Relaxed structures from a DFT study of these cases:
- solid Y(C5Me5)2(C6H8N) (C6H8N has SMILES Cc1ccc(C)[n-]1); molecular crystal, 4 formula units per primitive cell
- gaseous Y(C5Me5)2(C6H8N) (C6H8N has SMILES Cc1ccc(C)[n-]1); 4 formula units per primitive cell

They can include metastable forms, forms that only their symmetry keeps from distorting, and reference structures, such as a clean host or a free molecule. Many lattices were held, and may come from another functional.

The crystal (YC26H38N), relaxed in rev-vdW-DF2 with the lattice free:
{"group": "P2_1/c", "cell": {"a": 9.229, "b": 15.19, "c": 16.281, "beta": 98.44}, "sites": [["C", "4e", 0.004, 0.1912, 0.9182], ["C", "4e", 0.015, 0.0077, 0.2205], ["C", "4e", 0.0315, 0.6078, 0.6302], ["C", "4e", 0.0318, 0.0804, 0.7989], ["C", "4e", 0.0464, 0.5692, 0.2213], ["C", "4e", 0.0756, 0.599, 0.9459], ["C", "4e", 0.1102, 0.0337, 0.1627], ["C", "4e", 0.1185, 0.5372, 0.606], ["C", "4e", 0.1337, 0.1351, 0.7558], ["C", "4e", 0.1806, 0.1226, 0.1592], ["C", "4e", 0.1945, 0.537, 0.5308], ["C", "4e", 0.2179, 0.5952, 0.9117], ["C", "4e", 0.25, 0.7359, 0.4042], ["C", "4e", 0.2714, 0.0747, 0.422], ["C", "4e", 0.3015, 0.6711, 0.8966], ["C", "4e", 0.3048, 0.519, 0.902], ["C", "4e", 0.3162, 0.7349, 0.1946], ["C", "4e", 0.4092, 0.7049, 0.6514], ["C", "4e", 0.4216, 0.5107, 0.3668], ["C", "4e", 0.4313, 0.2001, 0.6334], ["C", "4e", 0.4323, 0.511, 0.1303], ["C", "4e", 0.4357, 0.1479, 0.9292], ["C", "4e", 0.4419, 0.6424, 0.8799], ["C", "4e", 0.4425, 0.5484, 0.8819], ["C", "4e", 0.4705, 0.0834, 0.8741], ["C", "4e", 0.4868, 0.7253, 0.5867], ["H", "4e", 0.0062, 0.6544, 0.9202], ["H", "4e", 0.0111, 0.5383, 0.9344], ["H", "4e", 0.0321, 0.1208, 0.303], ["H", "4e", 0.0521, 0.2414, 0.8815], ["H", "4e", 0.0817, 0.5352, 0.1679], ["H", "4e", 0.0857, 0.1782, 0.9737], ["H", "4e", 0.087, 0.2002, 0.7366], ["H", "4e", 0.0928, 0.7199, 0.5595], ["H", "4e", 0.0959, 0.6088, 0.0141], ["H", "4e", 0.1051, 0.1709, 0.1244], ["H", "4e", 0.1141, 0.5389, 0.4733], ["H", "4e", 0.141, 0.7238, 0.3676], ["H", "4e", 0.1442, 0.6029, 0.2544], ["H", "4e", 0.1585, 0.0824, 0.4351], ["H", "4e", 0.1596, 0.1023, 0.6995], ["H", "4e", 0.2062, 0.7385, 0.7037], ["H", "4e", 0.215, 0.151, 0.2214], ["H", "4e", 0.2382, 0.1475, 0.7968], ["H", "4e", 0.2413, 0.72, 0.4693], ["H", "4e", 0.2608, 0.0228, 0.0278], ["H", "4e", 0.2687, 0.5936, 0.5296], ["H", "4e", 0.2784, 0.1195, 0.1278], ["H", "4e", 0.2861, 0.6766, 0.1556], ["H", "4e", 0.2871, 0.1215, 0.3721], ["H", "4e", 0.3009, 0.516, 0.3569], ["H", "4e", 0.3263, 0.6876, 0.3841], ["H", "4e", 0.3299, 0.1793, 0.5933], ["H", "4e", 0.3459, 0.097, 0.4775], ["H", "4e", 0.3549, 0.0218, 0.6658], ["H", "4e", 0.3612, 0.1402, 0.9748], ["H", "4e", 0.3702, 0.7113, 0.2557], ["H", "4e", 0.3709, 0.5326, 0.07], ["H", "4e", 0.4081, 0.1987, 0.698], ["H", "4e", 0.4518, 0.2312, 0.117], ["H", "4e", 0.4615, 0.5489, 0.4233], ["H", "4e", 0.4623, 0.5428, 0.3138], ["H", "4e", 0.4711, 0.5715, 0.164], ["H", "4e", 0.4864, 0.7116, 0.0549], ["N", "4e", 0.4364, 0.618, 0.6761], ["Y", "4e", 0.2515, 0.5899, 0.7524]]}

A free molecule (26 C, 38 H, 1 N and 1 Y atoms), relaxed in rev-vdW-DF2:
66
pbc="F F F"
H 1.384 3.986 3.391
H -1.098 2.967 3.928
H 2.91 2.027 0.411
H 2.397 3.672 -0.011
H 3.271 3.38 1.507
H -2.287 -2.925 1.183
H -1.503 -3.773 -0.167
H -1.228 -4.306 1.5
H 0.279 -3.764 -1.527
H 1.815 -2.936 -1.863
H 1.763 -4.277 -0.71
H -0.645 -0.478 3.732
H -1.734 -1.78 3.182
H -0.279 -2.172 4.113
H 3.265 -1.296 -1.072
H 3.643 -0.262 0.325
H 4.005 -1.994 0.377
H 2.961 0.366 2.376
H 1.456 0.582 3.286
H 2.536 -0.784 3.659
H -3.685 -0.949 -0.915
H -3.976 0.8 -0.801
H -4.176 -0.039 -2.349
H -3.027 2.782 -0.986
H -1.398 3.308 -0.491
H -1.964 3.576 -2.155
H -0.807 -2.684 -3.101
H -2.222 -2.6 -2.029
H -2.329 -1.993 -3.687
H 0.778 3.227 -1.754
H 1.938 2.023 -2.358
H 0.838 2.831 -3.487
H 2.135 -0.327 -3.011
H 1.113 -1.688 -3.523
H 1.155 -0.195 -4.477
H -2.684 1.602 0.956
H -1.976 0.072 1.564
H -2.683 1.189 2.684
C 0.816 3.287 2.781
C 1.225 2.743 1.566
C -0.466 2.75 3.068
N 0.248 1.906 1.077
C 2.509 2.966 0.831
C -1.351 -3.413 0.861
C 1.206 -3.392 -1.07
C -0.679 -1.503 3.329
C 3.264 -1.252 0.029
C 2.12 -0.172 2.837
C -3.551 0.012 -1.44
C -1.981 2.861 -1.315
C -1.661 -2.059 -2.809
C 0.909 2.402 -2.47
C 1.157 -0.594 -3.446
C -0.163 -2.501 0.964
C 0.947 -2.45 0.068
C 0.124 -1.634 2.067
C 1.904 -1.528 0.605
C 1.403 -1.043 1.851
C -2.113 0.277 -1.787
C -1.43 1.532 -1.743
C -1.235 -0.689 -2.371
C -0.12 1.33 -2.265
C 0.004 -0.037 -2.662
C -0.789 1.909 2.007
C -2.074 1.174 1.768
Y -0.163 -0.045 -0.029

A free molecule (26 C, 38 H, 1 N and 1 Y atoms), relaxed in rev-vdW-DF2:
66
pbc="F F F"
H 2.048 -3.582 3.504
H -0.599 -4.027 2.978
H 3.221 -0.527 1.394
H 3.089 -0.215 3.135
H 3.836 -1.72 2.56
H 2.918 -2.429 -0.329
H 1.469 -3.328 0.151
H 2.245 -3.657 -1.418
H -0.815 -3.696 -0.471
H -2.129 -3.086 -1.512
H -0.799 -4.02 -2.215
H 3.504 -0.357 -1.006
H 3.51 -0.367 -2.777
H 2.959 1.075 -1.911
H -2.856 -1.05 -2.449
H -2.243 0.347 -3.359
H -2.102 -1.287 -4.032
H -0.46 1.662 -3.697
H 1.212 1.959 -3.172
H 0.886 0.857 -4.516
H -3.771 1.061 -0.192
H -3.721 0.843 1.571
H -4.031 2.445 0.879
H -2.413 0.928 3.35
H -0.732 0.363 3.531
H -1.174 2.026 3.975
H -1.2 3.245 -2.344
H -2.609 2.208 -2.038
H -2.543 3.836 -1.351
H 1.437 1.564 3.081
H 2.36 2.224 1.714
H 1.464 3.316 2.782
H 2.133 2.974 -0.589
H 0.894 3.557 -1.722
H 1.234 4.455 -0.233
H -2.34 -0.971 2.059
H -1.963 -1.531 0.398
H -2.469 -2.68 1.592
C 1.371 -2.932 2.952
C 1.699 -1.706 2.38
C 0.001 -3.172 2.67
N 0.59 -1.165 1.771
C 3.022 -1.007 2.368
C 1.977 -2.857 -0.704
C -1.043 -3.256 -1.455
C 2.941 -0.026 -1.893
C -2.035 -0.701 -3.097
C 0.515 1.187 -3.529
C -3.436 1.522 0.754
C -1.359 1.224 3.241
C -1.93 2.945 -1.581
C 1.427 2.327 2.29
C 1.135 3.44 -0.657
C 1.12 -1.826 -1.374
C -0.257 -2 -1.7
C 1.54 -0.569 -1.905
C -0.688 -0.859 -2.45
C 0.428 0.017 -2.594
C -1.964 1.822 0.752
C -1.057 1.701 1.85
C -1.267 2.431 -0.337
C 0.208 2.201 1.425
C 0.082 2.66 0.077
C -0.452 -2.072 1.948
C -1.85 -1.777 1.489
Y -0.17 0.035 -0.011

A free molecule (26 C, 38 H, 1 N and 1 Y atoms), relaxed in rev-vdW-DF2:
66
pbc="F F F"
H -4.076 -3.522 0.543
H -4.047 -2.325 -1.918
H -1.055 -2.198 2.595
H -2.623 -1.577 3.143
H -2.447 -3.297 2.735
H 1.744 0.639 -3.424
H 3.102 1.13 -2.389
H 3.24 -0.304 -3.42
H 3.918 1.014 -0.297
H 3.705 0.22 1.279
H 4.644 -0.572 0.007
H -0.658 -2.404 -2.9
H 0.342 -1.246 -3.818
H 0.924 -2.894 -3.535
H 2.377 -1.315 2.439
H 1.251 -2.674 2.22
H 2.961 -2.857 1.797
H -0.049 -3.742 0.754
H -0.916 -3.442 -0.761
H 0.572 -4.42 -0.764
H -0.097 3.062 -2.429
H -1.811 3.168 -1.972
H -0.694 4.479 -1.555
H -3.264 2.66 -0.401
H -3.343 1.224 0.65
H -3.355 2.857 1.355
H 2.974 2.921 0.151
H 2.16 3.024 -1.426
H 2.01 4.348 -0.263
H -2.255 0.807 2.885
H -0.631 0.539 3.557
H -1.436 2.1 3.791
H 1.75 0.958 3.125
H 2.784 2.036 2.163
H 1.666 2.708 3.363
H -2.544 0.98 -1.807
H -1.07 0.078 -2.282
H -2.593 -0.338 -2.998
C -3.457 -2.684 0.228
C -2.524 -2.015 1.017
C -3.434 -2.073 -1.053
N -1.937 -1.005 0.29
C -2.145 -2.281 2.439
C 2.548 0.26 -2.77
C 3.747 0.046 0.195
C 0.373 -2.056 -3.072
C 2.111 -2.151 1.773
C 0.087 -3.533 -0.317
C -0.788 3.381 -1.629
C -2.917 2.238 0.553
C 2.054 3.247 -0.352
C -1.279 1.282 3.064
C 1.78 1.924 2.593
C 2.025 -0.601 -1.656
C 2.524 -0.652 -0.32
C 1.038 -1.628 -1.796
C 1.822 -1.693 0.372
C 0.922 -2.31 -0.549
C -0.481 2.723 -0.313
C -1.419 2.234 0.649
C 0.829 2.623 0.25
C -0.683 1.8 1.789
C 0.705 2.047 1.552
C -2.496 -1.047 -0.985
C -2.162 -0.029 -2.034
Y -0.002 0.128 -0.115
